Relaxed structures from a DFT study of C on O's site next to C on O's site in HfO2 (Pca21)

They can include metastable forms and reference structures, such as a clean host or a free molecule. Learned potentials proposed many of the starting structures, and made any amorphous part.

A periodic cell (C2Hf48O94), relaxed in DD-r2SCAN (21.2% exact exchange):
144
Lattice="-5.2256 -10.0338 5.043 -5.2256 5.0169 -10.086 5.2256 -5.0169 -10.086" pbc="T T T"
Hf -0.133 -1.164 -17.686
O -1.371 -4.856 -16.397
O -1.366 0.162 -16.399
O -0.55 -2.241 -15.913
O -3.231 -3.004 -15.771
Hf -2.435 -6.192 -15.124
Hf 0.21 -3.902 -15.12
Hf -2.24 -1.335 -15.126
O -3.831 -5.234 -13.858
O -1.206 -4.837 -13.861
O -1.137 0.149 -13.87
O -4.523 -7.883 -13.303
O -1.904 -7.173 -13.3
O -4.533 -2.881 -13.294
O 0.72 -2.868 -13.326
O -1.864 -2.205 -13.235
Hf -2.804 1.103 -12.715
Hf -2.767 -8.868 -12.604
Hf -5.385 -6.189 -12.598
Hf -0.172 -6.182 -12.566
Hf -2.785 -3.872 -12.587
Hf 2.441 -3.835 -12.581
Hf -0.128 -1.178 -12.581
O -4.002 -0.222 -11.47
O -3.987 -10.236 -11.352
O -1.398 0.191 -11.382
O -1.388 -9.832 -11.341
O -4.015 -5.226 -11.331
O 1.209 -5.208 -11.26
O -1.401 -4.825 -11.32
O 3.809 -4.826 -11.333
O -3.298 -7.872 -10.781
O -5.954 -7.211 -10.82
O -0.698 -7.174 -10.769
O -3.312 -2.877 -10.779
O 1.911 -2.848 -10.788
O -5.928 -2.159 -10.805
O -0.675 -2.149 -10.756
O -3.298 2.121 -10.821
Hf -2.437 -11.217 -10.087
Hf -5.036 -8.874 -10.089
Hf 0.17 -8.854 -10.053
Hf -2.434 -6.187 -10.052
Hf -5.064 -3.854 -10.082
Hf -2.447 -1.17 -10.122
Hf -5.047 1.166 -10.137
Hf 2.771 -6.17 -10.011
Hf 0.168 -3.826 -10.024
O -3.849 -0.205 -8.883
O -1.239 0.208 -8.859
O -3.797 -10.229 -8.824
O -1.21 -9.838 -8.818
O -3.832 -5.209 -8.817
O -6.45 -4.834 -8.824
O -1.208 -4.817 -8.787
O 4.021 -4.822 -8.828
O -6.441 0.199 -8.836
O 1.407 -5.194 -8.63
O -1.914 -12.193 -8.258
O -4.506 -7.868 -8.283
O -7.134 -7.215 -8.304
O -4.549 -2.867 -8.274
O 0.71 -2.823 -8.272
O -7.148 -2.159 -8.28
O -1.929 -2.147 -8.295
O -4.507 2.163 -8.334
O 0.704 -7.859 -8.22
O -1.881 -7.158 -8.237
O 3.32 -7.177 -8.231
Hf -0.166 -11.208 -7.562
Hf -2.767 -8.863 -7.568
Hf 2.456 -8.882 -7.551
Hf -5.408 -6.197 -7.565
Hf -8.011 -3.849 -7.559
Hf -2.803 -3.829 -7.562
Hf -5.406 -1.169 -7.584
Hf -0.181 -1.132 -7.597
Hf -2.787 1.175 -7.598
Hf -0.175 -6.162 -7.464
Hf 2.464 -3.768 -7.473
O 1.223 -10.274 -6.304
O -3.99 -10.221 -6.303
O -1.384 -9.837 -6.302
O -9.247 -5.208 -6.298
O -4.052 -5.203 -6.299
O -6.646 -4.842 -6.307
O -1.492 -4.826 -6.275
O -3.992 -0.21 -6.328
O -1.391 0.259 -6.331
O -3.323 -7.878 -5.765
O 1.837 -2.802 -5.778
O -5.929 -2.17 -5.764
O -0.746 -2.041 -5.829
O -0.701 -12.194 -5.748
O -5.925 -7.172 -5.75
O -0.703 -7.187 -5.716
O -8.528 -2.87 -5.737
O -3.319 -2.849 -5.742
O -3.26 2.123 -5.748
C 1.164 -5.321 -5.594
Hf -5.067 -8.86 -5.056
Hf -7.685 -6.215 -5.052
Hf -2.455 -1.128 -5.07
Hf 0.169 -13.873 -5.029
Hf -2.438 -11.193 -5.047
Hf 0.189 -8.889 -5.034
Hf -2.502 -6.193 -5.034
Hf -5.077 -3.848 -5.038
Hf -0.099 -3.69 -4.881
C 1.349 -5.205 -4.246
O -3.83 -10.217 -3.796
O -1.214 -9.858 -3.779
O -9.047 -5.209 -3.788
O -3.871 -5.215 -3.772
O -6.456 -4.821 -3.783
O -1.236 0.2 -3.784
O -1.338 -4.847 -3.729
O -3.822 -0.216 -3.743
O -1.861 -2.221 -3.325
O -1.907 -12.206 -3.242
O -4.542 -7.878 -3.234
O -7.14 -7.165 -3.223
O -1.945 -7.199 -3.233
O -4.534 -2.852 -3.211
O 0.692 -2.812 -3.141
Hf -2.796 -8.88 -2.512
Hf -5.4 -6.18 -2.515
Hf -0.224 -6.222 -2.541
Hf -2.821 -3.838 -2.498
Hf -0.193 -1.126 -2.49
O -4.019 -10.204 -1.272
O -1.399 -9.853 -1.259
O -4.01 -5.195 -1.25
O -1.396 -4.821 -1.256
O -3.311 -7.87 -0.706
O -5.897 -7.145 -0.683
O -3.312 -2.84 -0.683
O -0.728 -2.143 -0.686
Hf -2.461 -11.208 0.004
Hf -5.063 -8.857 -0.002
Hf -2.45 -6.177 0.003
O -3.841 -10.227 1.261
O -3.83 -5.206 1.265
O -4.531 -7.883 1.825

A periodic cell (C2Hf48O94, charge +2), relaxed in r2SCAN:
144
Lattice="-5.2462 -10.0603 5.0588 -5.2462 5.0301 -10.1176 5.2462 -5.0301 -10.1176" pbc="T T T"
Hf -0.201 -1.192 -17.653
O -1.394 -4.835 -16.443
O -1.407 0.24 -16.385
O -0.73 -2.205 -15.893
Hf -2.444 -6.187 -15.191
Hf 0.18 -3.886 -15.176
Hf -2.473 -1.175 -15.169
O -3.838 -5.209 -13.928
O -1.208 -4.85 -13.912
O -3.856 -0.199 -13.898
O -1.288 0.133 -13.829
O -4.531 -7.849 -13.361
O -1.923 -7.194 -13.38
O -4.563 -2.87 -13.352
O 0.715 -2.879 -13.357
O -1.95 -2.21 -13.364
Hf -5.427 -6.134 -12.727
Hf -2.773 -8.77 -12.557
Hf -0.167 -6.205 -12.65
Hf -2.81 -3.882 -12.63
Hf 2.442 -3.915 -12.617
Hf -0.243 -1.265 -12.606
Hf -2.822 1.152 -12.618
O -1.455 -9.96 -11.381
O 1.203 -5.252 -11.366
O -4.048 -5.221 -11.39
O -1.414 -4.868 -11.377
O -4.03 -0.184 -11.374
O -1.417 0.175 -11.351
O 3.828 -4.843 -11.347
O -6.044 -7.054 -10.982
O -0.798 -7.287 -10.897
O -3.498 -7.883 -10.82
O -3.329 -2.876 -10.819
O 1.905 -2.876 -10.838
O -0.721 -2.191 -10.817
O -5.924 -2.132 -10.798
O -3.326 2.192 -10.835
C -4.194 -10.443 -10.581
Hf -2.133 -11.491 -10.08
Hf 0.173 -8.893 -10.111
Hf -2.487 -6.22 -10.124
Hf 2.792 -6.211 -10.094
Hf -5.092 -3.85 -10.121
Hf 0.164 -3.884 -10.101
Hf -2.477 -1.179 -10.099
Hf -5.083 1.171 -10.101
Hf -5.472 -8.518 -9.859
C -3.988 -10.3 -9.353
O -1.234 -4.861 -8.858
O -1.219 0.194 -8.853
O -1.195 -9.937 -8.842
O -3.864 -5.256 -8.846
O 1.406 -5.224 -8.841
O -6.49 -4.857 -8.85
O 4.035 -4.844 -8.812
O -3.85 -0.199 -8.848
O -6.465 0.199 -8.846
O -6.981 -7.375 -8.555
O 0.705 -7.894 -8.316
O -1.906 -7.229 -8.329
O 3.343 -7.185 -8.276
O -4.553 -2.887 -8.285
O 0.689 -2.879 -8.302
O -7.169 -2.17 -8.287
O -1.931 -2.17 -8.293
O -4.532 2.181 -8.289
O -1.871 -12.275 -8.244
O -4.511 -7.896 -8.183
Hf -2.747 -8.899 -7.6
Hf 2.463 -8.892 -7.592
Hf -0.162 -6.195 -7.583
Hf -2.795 -3.866 -7.589
Hf -8.043 -3.837 -7.553
Hf 2.454 -3.834 -7.584
Hf -5.412 -1.178 -7.591
Hf -0.184 -1.184 -7.608
Hf -2.776 1.147 -7.598
Hf -0.099 -11.243 -7.532
Hf -5.425 -6.141 -7.532
O -4.019 -10.27 -6.453
O 1.244 -10.241 -6.313
O -1.384 -9.872 -6.339
O -4.027 -5.226 -6.31
O 1.222 -5.217 -6.315
O -6.667 -4.855 -6.316
O -1.404 -4.839 -6.329
O -4.018 -0.212 -6.321
O -1.388 0.179 -6.315
O -9.289 -5.222 -6.215
O -3.291 -7.924 -5.778
O 1.912 -7.883 -5.787
O -5.988 -7.2 -5.786
O -0.701 -7.186 -5.779
O -3.309 -2.875 -5.765
O -8.576 -2.849 -5.768
O 1.924 -2.842 -5.781
O -5.949 -2.167 -5.772
O -0.69 -2.164 -5.769
O -3.282 2.122 -5.766
O -0.683 -12.224 -5.743
Hf -2.465 -11.24 -5.09
Hf -5.076 -8.9 -5.105
Hf 0.175 -8.858 -5.063
Hf -2.446 -6.203 -5.059
Hf 0.177 -3.849 -5.055
Hf -2.438 -1.188 -5.054
Hf 0.165 -13.895 -4.989
Hf -7.72 -6.192 -4.977
Hf -5.068 -3.835 -5.047
O -3.866 -10.266 -3.85
O -1.25 -9.833 -3.835
O -3.829 -5.217 -3.795
O -6.45 -4.821 -3.799
O -1.214 -4.823 -3.794
O -3.837 -0.215 -3.786
O -1.203 0.18 -3.772
O -9.068 -5.208 -3.553
O -1.929 -12.218 -3.294
O -4.533 -7.879 -3.312
O -7.148 -7.209 -3.225
O -1.922 -7.172 -3.234
O -4.542 -2.864 -3.241
O 0.741 -2.843 -3.23
O -1.905 -2.167 -3.219
Hf -2.806 -8.863 -2.579
Hf -5.383 -6.181 -2.593
Hf -0.175 -6.197 -2.522
Hf -2.784 -3.857 -2.521
Hf -0.171 -1.181 -2.477
O -4.013 -10.271 -1.293
O -1.404 -9.778 -1.3
O -4.048 -5.227 -1.263
O -1.415 -4.833 -1.258
O -5.808 -7.303 -0.798
O -3.291 -7.929 -0.708
O -3.345 -2.862 -0.699
O -0.715 -2.178 -0.69
Hf -2.485 -11.15 -0.062
Hf -5.021 -8.979 0.02
Hf -2.454 -6.22 -0.001
O -3.823 -10.287 1.316
O -3.83 -5.234 1.275
O -4.534 -7.909 1.811

A periodic cell (C2Hf48O94, charge +1, net moment 1 μB), relaxed in r2SCAN:
144
Lattice="-5.2462 -10.0603 5.0588 -5.2462 5.0301 -10.1176 5.2462 -5.0301 -10.1176" pbc="T T T"
Hf -0.136 -1.159 -17.754
O -1.384 -4.86 -16.44
O -1.412 0.137 -16.443
O -0.563 -2.255 -15.964
O -3.261 -2.97 -15.849
Hf -2.441 -6.213 -15.173
Hf 0.216 -3.927 -15.165
Hf -2.204 -1.38 -15.161
O -3.839 -5.246 -13.901
O -1.204 -4.849 -13.896
O -1.166 0.14 -13.906
O -4.542 -7.898 -13.35
O 0.715 -2.878 -13.366
O -1.908 -7.195 -13.339
O -4.539 -2.882 -13.348
O -1.876 -2.209 -13.296
Hf -2.775 1.132 -12.704
Hf -2.78 -8.889 -12.642
Hf -5.408 -6.204 -12.644
Hf -0.171 -6.204 -12.602
Hf -2.797 -3.897 -12.625
Hf 2.448 -3.84 -12.618
Hf -0.116 -1.182 -12.611
O -4.02 -0.216 -11.505
O -4.026 -10.261 -11.384
O -1.405 -9.86 -11.375
O -4.037 -5.246 -11.366
O -1.415 -4.839 -11.351
O 3.82 -4.848 -11.371
O -1.395 0.191 -11.407
O 1.206 -5.223 -11.282
O -6.005 -7.253 -10.871
O -3.325 -7.893 -10.814
O -0.707 -7.201 -10.806
O -3.332 -2.879 -10.826
O 1.918 -2.852 -10.823
O -5.958 -2.177 -10.827
O -0.681 -2.16 -10.8
O -3.299 2.131 -10.844
Hf -2.461 -1.176 -10.151
Hf -5.071 1.166 -10.168
Hf -2.45 -11.247 -10.121
Hf -5.064 -8.895 -10.119
Hf 0.168 -8.882 -10.094
Hf -2.447 -6.207 -10.089
Hf -5.081 -3.874 -10.108
Hf 0.167 -3.835 -10.053
Hf 2.776 -6.189 -10.038
O -6.475 -4.852 -8.853
O 4.042 -4.828 -8.856
O -3.863 -0.206 -8.908
O -6.464 0.198 -8.857
O -1.244 0.22 -8.89
O -3.82 -10.262 -8.848
O -1.215 -9.861 -8.846
O -3.841 -5.225 -8.842
O -1.208 -4.836 -8.813
O 1.421 -5.209 -8.63
O -4.53 2.175 -8.364
O -1.924 -12.228 -8.287
O -4.533 -7.891 -8.311
O 0.71 -7.877 -8.266
O -7.16 -7.231 -8.325
O -1.894 -7.18 -8.267
O 3.337 -7.202 -8.267
O -4.564 -2.875 -8.303
O 0.713 -2.824 -8.3
O -7.179 -2.167 -8.299
O -1.933 -2.155 -8.338
Hf -0.167 -11.238 -7.591
Hf -2.782 -8.889 -7.595
Hf 2.466 -8.91 -7.587
Hf -5.419 -6.204 -7.586
Hf -8.042 -3.862 -7.585
Hf -2.804 -3.837 -7.586
Hf -5.429 -1.178 -7.609
Hf -0.181 -1.119 -7.648
Hf -2.802 1.187 -7.63
Hf -0.189 -6.196 -7.508
Hf 2.472 -3.757 -7.497
O -1.402 0.267 -6.353
O 1.225 -10.292 -6.322
O -4.006 -10.246 -6.319
O -1.393 -9.861 -6.323
O -9.282 -5.225 -6.312
O -4.055 -5.218 -6.314
O -6.667 -4.847 -6.325
O -1.471 -4.82 -6.283
O -4.013 -0.21 -6.348
O -0.766 -2.045 -5.89
O -0.703 -12.228 -5.77
O -3.331 -7.892 -5.785
O -5.946 -7.19 -5.772
O -8.558 -2.876 -5.758
O -3.33 -2.847 -5.774
O 1.805 -2.824 -5.776
O -5.945 -2.171 -5.777
O -3.284 2.132 -5.768
O -0.707 -7.214 -5.749
C 1.121 -5.346 -5.555
Hf -2.445 -11.219 -5.071
Hf -5.077 -8.871 -5.069
Hf 0.186 -8.916 -5.056
Hf -7.704 -6.218 -5.064
Hf -2.492 -6.207 -5.052
Hf -5.084 -3.853 -5.056
Hf -2.474 -1.114 -5.105
Hf 0.174 -13.903 -5.045
Hf -0.153 -3.587 -4.836
C 1.322 -5.225 -4.266
O -3.839 -10.243 -3.809
O -1.211 -9.882 -3.791
O -9.076 -5.22 -3.796
O -3.866 -5.228 -3.78
O -6.467 -4.828 -3.793
O -1.241 0.187 -3.793
O -1.306 -4.885 -3.726
O -3.826 -0.224 -3.748
O -1.793 -2.299 -3.429
O -1.919 -12.231 -3.256
O -4.561 -7.899 -3.241
O -7.169 -7.179 -3.232
O -1.951 -7.231 -3.242
O -4.527 -2.85 -3.226
O 0.714 -2.838 -3.127
Hf -2.808 -8.908 -2.517
Hf -0.233 -6.271 -2.516
Hf -5.42 -6.196 -2.524
Hf -2.824 -3.862 -2.506
Hf -0.19 -1.116 -2.486
O -4.044 -10.241 -1.273
O -1.41 -9.884 -1.26
O -4.03 -5.212 -1.254
O -1.412 -4.842 -1.245
O -3.326 -7.898 -0.704
O -5.923 -7.165 -0.684
O -3.324 -2.841 -0.704
O -0.737 -2.159 -0.706
Hf -2.475 -11.239 -0.001
Hf -5.087 -8.881 -0.004
Hf -2.469 -6.2 0.01
O -3.858 -10.271 1.271
O -3.846 -5.224 1.27
O -4.553 -7.91 1.832

A periodic cell (C2Hf48O94), relaxed in r2SCAN:
144
Lattice="-5.2462 -10.0603 5.0588 -5.2462 5.0301 -10.1176 5.2462 -5.0301 -10.1176" pbc="T T T"
Hf -0.134 -1.167 -17.745
O -1.38 -4.869 -16.447
O -1.376 0.163 -16.449
O -0.551 -2.249 -15.964
O -3.243 -3.012 -15.821
Hf -2.443 -6.209 -15.173
Hf 0.211 -3.914 -15.17
Hf -2.247 -1.342 -15.177
O -3.842 -5.25 -13.899
O -1.207 -4.847 -13.902
O -1.14 0.152 -13.915
O 0.719 -2.875 -13.368
O -4.542 -7.903 -13.344
O -1.913 -7.192 -13.341
O -4.55 -2.886 -13.338
O -1.876 -2.21 -13.277
Hf -2.82 1.101 -12.763
Hf -2.778 -8.892 -12.645
Hf -5.407 -6.206 -12.638
Hf -0.173 -6.198 -12.607
Hf -2.796 -3.884 -12.628
Hf 2.448 -3.844 -12.623
Hf -0.131 -1.18 -12.624
O -4.021 -0.224 -11.506
O -4.007 -10.264 -11.387
O -1.399 -9.857 -11.374
O -4.036 -5.242 -11.365
O -1.411 -4.836 -11.352
O 3.819 -4.837 -11.367
O -1.408 0.193 -11.419
O 1.209 -5.224 -11.292
O -5.975 -7.23 -10.853
O -3.311 2.128 -10.855
O -3.309 -7.893 -10.813
O -0.699 -7.194 -10.803
O -3.324 -2.883 -10.812
O 1.92 -2.855 -10.821
O -5.949 -2.165 -10.838
O -0.677 -2.155 -10.791
Hf -2.456 -1.172 -10.158
Hf -5.066 1.17 -10.173
Hf -2.446 -11.247 -10.121
Hf -5.056 -8.898 -10.124
Hf 0.171 -8.877 -10.086
Hf -2.442 -6.204 -10.083
Hf -5.083 -3.865 -10.115
Hf 0.168 -3.836 -10.056
Hf 2.782 -6.185 -10.044
O -3.809 -10.258 -8.851
O 4.043 -4.835 -8.855
O -3.861 -0.207 -8.911
O -6.462 0.202 -8.861
O -1.241 0.211 -8.887
O -1.211 -9.862 -8.844
O -3.842 -5.225 -8.842
O -6.471 -4.846 -8.85
O -1.207 -4.828 -8.81
O 1.419 -5.209 -8.654
O -4.527 2.169 -8.361
O -1.923 -12.226 -8.283
O -4.525 -7.889 -8.308
O -7.165 -7.236 -8.328
O -1.888 -7.177 -8.26
O 3.332 -7.197 -8.256
O -4.568 -2.874 -8.299
O 0.71 -2.829 -8.297
O -7.177 -2.166 -8.306
O -1.938 -2.152 -8.321
O 0.706 -7.879 -8.244
Hf -0.167 -11.237 -7.589
Hf -2.778 -8.886 -7.595
Hf 2.465 -8.905 -7.578
Hf -5.431 -6.214 -7.59
Hf -8.043 -3.859 -7.584
Hf -2.813 -3.838 -7.588
Hf -5.428 -1.172 -7.611
Hf -0.183 -1.133 -7.624
Hf -2.799 1.178 -7.626
Hf -0.17 -6.176 -7.483
Hf 2.47 -3.778 -7.495
O -4.01 -10.25 -6.322
O 1.224 -10.304 -6.322
O -1.393 -9.859 -6.319
O -9.288 -5.223 -6.315
O -4.072 -5.22 -6.316
O -6.678 -4.854 -6.324
O -1.501 -4.836 -6.291
O -4.011 -0.213 -6.347
O -1.4 0.263 -6.35
O -0.702 -12.227 -5.766
O -3.332 -7.898 -5.782
O -5.947 -7.192 -5.767
O -8.559 -2.877 -5.754
O -3.33 -2.856 -5.759
O 1.847 -2.812 -5.792
O -5.95 -2.177 -5.782
O -0.745 -2.046 -5.848
O -3.272 2.13 -5.767
O -0.7 -7.204 -5.728
C 1.165 -5.339 -5.613
Hf -2.447 -11.222 -5.066
Hf -5.087 -8.884 -5.075
Hf 0.191 -8.915 -5.052
Hf -7.715 -6.233 -5.071
Hf -2.511 -6.209 -5.051
Hf -5.096 -3.858 -5.056
Hf -2.463 -1.13 -5.089
Hf 0.171 -13.909 -5.046
Hf -0.101 -3.697 -4.896
C 1.356 -5.219 -4.259
O -3.841 -10.246 -3.807
O -1.214 -9.883 -3.788
O -9.077 -5.224 -3.799
O -3.881 -5.23 -3.781
O -6.476 -4.832 -3.793
O -3.833 -0.218 -3.753
O -1.237 0.204 -3.796
O -1.337 -4.859 -3.738
O -1.917 -12.24 -3.251
O -1.872 -2.226 -3.334
O -4.563 -7.899 -3.245
O -7.17 -7.184 -3.232
O -1.955 -7.219 -3.241
O -4.553 -2.858 -3.22
O 0.69 -2.818 -3.149
Hf -0.225 -6.241 -2.551
Hf -2.808 -8.904 -2.522
Hf -5.421 -6.196 -2.525
Hf -2.833 -3.847 -2.507
Hf -0.196 -1.125 -2.499
O -4.039 -10.233 -1.274
O -1.409 -9.877 -1.26
O -4.03 -5.21 -1.252
O -1.406 -4.831 -1.257
O -3.322 -7.89 -0.708
O -5.918 -7.164 -0.685
O -3.323 -2.847 -0.684
O -0.73 -2.149 -0.687
Hf -2.469 -11.237 0.003
Hf -5.082 -8.88 -0.005
Hf -2.459 -6.193 0
O -3.852 -10.256 1.267
O -3.841 -5.222 1.271
O -4.551 -7.904 1.832
